Relaxed crystal structures

Mg2VO4 (Fd-3m), relaxed in r2SCAN:
{"group": "Fd-3m", "origin": 2, "cell": {"a": 8.326}, "sites": [["V", "8a", 0.125, 0.125, 0.125], ["Mg", "16d", 0.5, 0.5, 0.5], ["O", "32e", 0.2509, 0.2509, 0.2509]]}

Li3V3O8 (C2), relaxed in r2SCAN:
{"group": "C2", "cell": {"a": 9.845, "b": 5.883, "c": 5.873, "beta": 124.5}, "sites": [["Li", "2a", 0, 0, 0], ["Li", "4c", 0.1043, 0.515, 0.8717], ["V", "2b", 0, 0.0253, 0.5], ["V", "4c", 0.2434, 0.746, 0.5517], ["O", "4c", 0.0244, 0.7887, 0.2879], ["O", "4c", 0.0332, 0.2476, 0.3016], ["O", "4c", 0.2485, 0.5223, 0.2876], ["O", "4c", 0.2488, 0.5385, 0.747]]}

Li3V3O8 (C2), no spin, relaxed in r2SCAN:
{"group": "C2", "cell": {"a": 9.644, "b": 5.848, "c": 5.874, "beta": 123.87}, "sites": [["Li", "2a", 0, 0, 0], ["Li", "4c", 0.1072, 0.5067, 0.879], ["V", "2b", 0, 0.0243, 0.5], ["V", "4c", 0.2367, 0.7372, 0.5436], ["O", "4c", 0.0157, 0.7866, 0.2825], ["O", "4c", 0.026, 0.2362, 0.2906], ["O", "4c", 0.251, 0.526, 0.2933], ["O", "4c", 0.2437, 0.5264, 0.7374]]}

BaVO3 (P63/mmc), relaxed in r2SCAN:
{"group": "P6_3/mmc", "cell": {"a": 5.814, "c": 4.667}, "sites": [["Ba", "2d", "1/3", "2/3", 0.75], ["V", "2a", 0, 0, 0], ["O", "6h", 0.1528, 0.3056, 0.25]]}
